Relaxed surfaces of RhAs (Pnma)

Miller indices refer to the conventional cell with roughly a = 5.6 Å, b = 3.6 Å, c = 6.0 Å. A slab's termination, or an adsorbate's site, needn't be the most stable one. Unless it was free, the lattice is the bulk crystal's, which may come from another functional.

A (011) slab with O added as an adsorbate (12 As, 1 O and 12 Rh atoms), relaxed in RPBE with the first 14 atoms held:
25
Lattice="5.732 0 0 0 7.1864 0 0 0 22.7668" pbc="T T F"
As 3.994 0.839 5.96
As 4.604 4.432 5.96
Rh 5.702 2.324 7.025
Rh 2.896 5.918 7.025
Rh 2.952 2.972 7.212
Rh 5.646 6.565 7.212
As 1.795 0.851 7.85
As 1.071 4.444 7.85
As 4.563 2.645 9.131
As 4.035 6.238 9.131
Rh 5.671 0.621 10.118
Rh 2.805 1.102 10.149
Rh 2.927 4.214 10.118
Rh 0.061 4.695 10.149
As 1.15 2.674 11.121
As 1.696 6.25 11.129
As 4.612 0.871 12.392
As 3.905 4.463 12.434
Rh 2.751 2.358 13.02
Rh 0.067 5.93 13.019
Rh 0.002 2.98 13.214
Rh 2.823 6.566 13.234
As 1.132 0.881 14.28
As 1.708 4.462 14.302
O 0.729 0.923 15.887

A (011) slab with O added as an adsorbate (12 As, 1 O and 12 Rh atoms), relaxed in RPBE with the first 14 atoms held:
25
Lattice="5.732 0 0 0 7.1864 0 0 0 22.7668" pbc="T T F"
As 3.994 0.839 5.96
As 4.604 4.432 5.96
Rh 5.702 2.324 7.025
Rh 2.896 5.918 7.025
Rh 2.952 2.972 7.212
Rh 5.646 6.565 7.212
As 1.795 0.851 7.85
As 1.071 4.444 7.85
As 4.563 2.645 9.131
As 4.035 6.238 9.131
Rh 5.671 0.621 10.118
Rh 2.805 1.102 10.149
Rh 2.927 4.214 10.118
Rh 0.061 4.695 10.149
As 1.163 2.686 11.159
As 1.69 6.255 11.173
As 4.588 0.945 12.305
As 3.934 4.569 12.406
Rh 2.787 2.536 13.028
Rh 0.095 6.051 13.142
Rh 2.842 6.568 13.247
Rh 0.018 3.038 13.278
As 1.685 4.535 14.372
As 0.589 0.934 14.589
O 2.394 1.016 14.65

A (011) slab with OH added as an adsorbate (12 As, 1 H, 1 O and 12 Rh atoms), relaxed in RPBE with the first 14 atoms held:
26
Lattice="5.732 0 0 0 7.1864 0 0 0 22.7668" pbc="T T F"
As 3.994 0.839 5.96
As 4.604 4.432 5.96
Rh 5.702 2.324 7.025
Rh 2.896 5.918 7.025
Rh 2.952 2.972 7.212
Rh 5.646 6.565 7.212
As 1.795 0.851 7.85
As 1.071 4.444 7.85
As 4.563 2.645 9.131
As 4.035 6.238 9.131
Rh 5.671 0.621 10.118
Rh 2.805 1.102 10.149
Rh 2.927 4.214 10.118
Rh 0.061 4.695 10.149
As 1.163 2.655 11.118
As 1.703 6.274 11.124
As 4.029 4.478 12.346
As 4.671 0.872 12.419
Rh 2.796 2.372 13.059
Rh 0.112 5.966 13.06
Rh 0.034 2.965 13.233
Rh 2.847 6.586 13.246
As 1.794 4.455 14.165
As 1.148 0.883 14.343
O 1.997 4.531 15.985
H 2.348 3.673 16.286

A (011) slab with OH added as an adsorbate (12 As, 1 H, 1 O and 12 Rh atoms), relaxed in RPBE with the first 14 atoms held:
26
Lattice="5.732 0 0 0 7.1864 0 0 0 22.7668" pbc="T T F"
As 3.994 0.839 5.96
As 4.604 4.432 5.96
Rh 5.702 2.324 7.025
Rh 2.896 5.918 7.025
Rh 2.952 2.972 7.212
Rh 5.646 6.565 7.212
As 1.795 0.851 7.85
As 1.071 4.444 7.85
As 4.563 2.645 9.131
As 4.035 6.238 9.131
Rh 5.671 0.621 10.118
Rh 2.805 1.102 10.149
Rh 2.927 4.214 10.118
Rh 0.061 4.695 10.149
As 1.711 6.254 11.116
As 1.182 2.661 11.224
As 4.666 0.822 12.379
As 3.957 4.433 12.359
Rh 0.094 5.886 13.02
Rh 2.823 2.317 13.163
Rh 2.854 6.541 13.222
Rh 0.013 2.919 13.347
As 1.139 0.774 14.326
As 1.706 4.486 14.31
O 4.212 2.751 14.949
H 4.364 1.911 15.42

A (011) slab (12 As and 12 Rh atoms), relaxed in RPBE with the first 14 atoms held:
24
Lattice="5.732 0 0 0 7.1864 0 0 0 22.7668" pbc="T T F"
As 3.994 0.839 5.96
As 4.604 4.432 5.96
Rh 5.702 2.324 7.025
Rh 2.896 5.918 7.025
Rh 2.952 2.972 7.212
Rh 5.646 6.565 7.212
As 1.795 0.851 7.85
As 1.071 4.444 7.85
As 4.563 2.645 9.131
As 4.035 6.238 9.131
Rh 5.671 0.621 10.118
Rh 2.805 1.102 10.149
Rh 2.927 4.214 10.118
Rh 0.061 4.695 10.149
As 1.168 2.67 11.134
As 1.697 6.263 11.133
As 4.662 0.87 12.417
As 3.931 4.462 12.419
Rh 2.781 2.341 13.049
Rh 0.082 5.935 13.046
Rh 0.029 2.988 13.239
Rh 2.835 6.584 13.238
As 1.13 0.884 14.307
As 1.727 4.481 14.311
